Relaxed structures: MoPtNi2

One point defect at a time was put into MoPtNi2: Ni vacancy (site 1 of 2); Mo-on-Ni antisite (site 2 of 2). The perfect cell has 32 atoms. Its lattice was held, and the atoms relaxed.

MoPtNi2 (Pnma), relaxed in r2SCAN:
{"group": "Pnma", "cell": {"a": 9.258, "b": 4.305, "c": 5.149}, "sites": [["Mo", "4c", 0.0741, 0.25, 0.2339], ["Ni", "4c", 0.0784, 0.25, 0.7538], ["Ni", "4c", 0.1659, 0.75, 0.9977], ["Pt", "4c", 0.17, 0.75, 0.496]]}

MoPtNi2 (Pnma), relaxed in PBEsol:
{"group": "Pnma", "cell": {"a": 9.216, "b": 4.283, "c": 5.134}, "sites": [["Mo", "4c", 0.0748, 0.25, 0.236], ["Ni", "4c", 0.0785, 0.25, 0.7537], ["Ni", "4c", 0.1657, 0.75, 0.9976], ["Pt", "4c", 0.1701, 0.75, 0.4961]]}

A neutral Ni vacancy (site 1 of 2) in MoPtNi2 (Pnma), 32-atom cell, relaxed in r2SCAN:
31
Lattice="0 4.3053 5.1487 0 -4.3053 5.1487 9.2584 0 0" pbc="T T T"
Ni 3.894 -1.082 1.303
Mo 5.324 1.076 1.366
Ni 6.162 -1.074 2.583
Pt 1.554 -1.05 2.574
Ni 3.1 1.076 2.552
Pt 7.719 1.076 2.618
Mo 3.932 -1.068 3.782
Ni 5.354 1.076 3.838
Ni 0.746 -3.229 3.876
Mo 8.595 -1.057 3.934
Mo 8.595 3.209 3.934
Pt 3.061 -3.229 5.131
Ni 1.518 -1.07 5.138
Pt 3.018 1.076 5.108
Ni 1.518 3.223 5.138
Ni 7.749 -3.229 5.156
Pt 6.204 -1.077 5.168
Ni 7.737 1.076 5.162
Pt 6.204 3.23 5.168
Mo 0.689 1.076 6.322
Mo 0.689 -3.229 6.385
Ni 8.535 -1.07 6.413
Ni 8.535 3.223 6.413
Ni 3.894 -1.07 6.452
Mo 5.298 1.076 6.517
Pt 1.554 -1.103 7.723
Ni 6.162 -1.079 7.732
Ni 3.091 1.076 7.716
Pt 7.69 1.076 7.755
Mo 3.932 -1.084 8.931
Ni 5.356 1.076 8.988

A neutral Ni vacancy (site 1 of 2) in MoPtNi2 (Pnma), 32-atom cell, relaxed in PBEsol:
31
Lattice="0 4.2832 5.1336 0 -4.2832 5.1336 9.2156 0 0" pbc="T T T"
Ni 3.874 -1.077 1.298
Mo 5.307 1.071 1.351
Ni 3.088 1.071 2.544
Ni 6.132 -1.069 2.575
Pt 1.548 -1.045 2.568
Pt 7.68 1.071 2.61
Mo 3.908 -1.064 3.78
Ni 5.33 1.071 3.827
Ni 0.742 -3.212 3.863
Mo 8.552 -1.047 3.915
Mo 8.552 3.189 3.915
Pt 3.047 -3.212 5.116
Ni 7.713 -3.212 5.143
Ni 1.512 -1.069 5.124
Pt 3.004 1.071 5.091
Ni 1.512 3.211 5.124
Pt 6.176 -1.072 5.151
Ni 7.692 1.071 5.15
Pt 6.176 3.214 5.151
Mo 0.691 1.071 6.312
Mo 0.693 -3.212 6.376
Ni 3.874 -1.065 6.432
Ni 8.496 -1.064 6.396
Ni 8.496 3.206 6.396
Mo 5.282 1.071 6.486
Pt 1.548 -1.096 7.702
Ni 6.132 -1.072 7.709
Ni 3.076 1.071 7.69
Pt 7.655 1.071 7.734
Mo 3.908 -1.078 8.914
Ni 5.332 1.071 8.961

A neutral Mo-on-Ni antisite (site 2 of 2) in MoPtNi2 (Pnma), 32-atom cell, relaxed in r2SCAN:
32
Lattice="0 4.3053 5.1487 0 -4.3053 5.1487 9.2584 0 0" pbc="T T T"
Mo 5.339 1.076 1.358
Mo 3.146 1.076 2.537
Pt 1.539 -1.1 2.565
Ni 6.187 -1.082 2.605
Pt 7.692 1.076 2.599
Mo 3.959 -1.059 3.803
Ni 0.715 -3.229 3.862
Mo 8.56 -1.077 3.938
Ni 0.725 1.076 3.876
Ni 5.4 1.076 3.891
Mo 8.56 3.23 3.938
Pt 3.011 -3.229 5.063
Ni 7.735 -3.229 5.145
Ni 1.521 -1.076 5.136
Ni 1.521 3.229 5.136
Pt 6.211 -1.069 5.189
Pt 3.04 1.076 5.202
Ni 7.731 1.076 5.163
Pt 6.211 3.221 5.189
Mo 0.646 -3.229 6.317
Mo 0.681 1.076 6.349
Ni 3.889 -1.075 6.416
Ni 8.527 -1.066 6.412
Ni 3.889 3.228 6.416
Ni 8.527 3.218 6.412
Mo 5.312 1.076 6.542
Pt 1.539 -1.053 7.714
Ni 3.109 1.076 7.705
Pt 7.682 1.076 7.738
Ni 6.187 -1.071 7.753
Mo 3.959 -1.094 8.951
Ni 5.384 1.076 8.99

A neutral Mo-on-Ni antisite (site 2 of 2) in MoPtNi2 (Pnma), 32-atom cell, relaxed in PBEsol:
32
Lattice="0 4.2832 5.1336 0 -4.2832 5.1336 9.2156 0 0" pbc="T T T"
Mo 5.319 1.071 1.344
Mo 3.124 1.071 2.528
Pt 1.534 -1.093 2.559
Ni 6.156 -1.076 2.597
Pt 7.656 1.071 2.589
Mo 3.934 -1.055 3.801
Ni 0.713 -3.212 3.851
Mo 8.515 -1.072 3.916
Ni 0.724 1.071 3.865
Ni 5.372 1.071 3.873
Mo 8.515 3.213 3.916
Pt 3.002 -3.212 5.05
Ni 7.701 -3.212 5.13
Ni 1.514 -1.071 5.122
Ni 7.696 1.071 5.147
Ni 1.514 3.212 5.122
Pt 6.181 -1.062 5.172
Pt 3.029 1.071 5.184
Pt 6.181 3.204 5.172
Mo 0.653 -3.212 6.311
Mo 0.685 1.071 6.34
Ni 3.872 -1.071 6.403
Ni 8.486 -1.061 6.395
Ni 3.872 3.212 6.403
Ni 8.486 3.202 6.395
Mo 5.295 1.071 6.511
Ni 6.156 -1.066 7.731
Pt 1.534 -1.049 7.692
Ni 3.092 1.071 7.68
Pt 7.647 1.071 7.714
Mo 3.934 -1.087 8.935
Ni 5.358 1.071 8.962
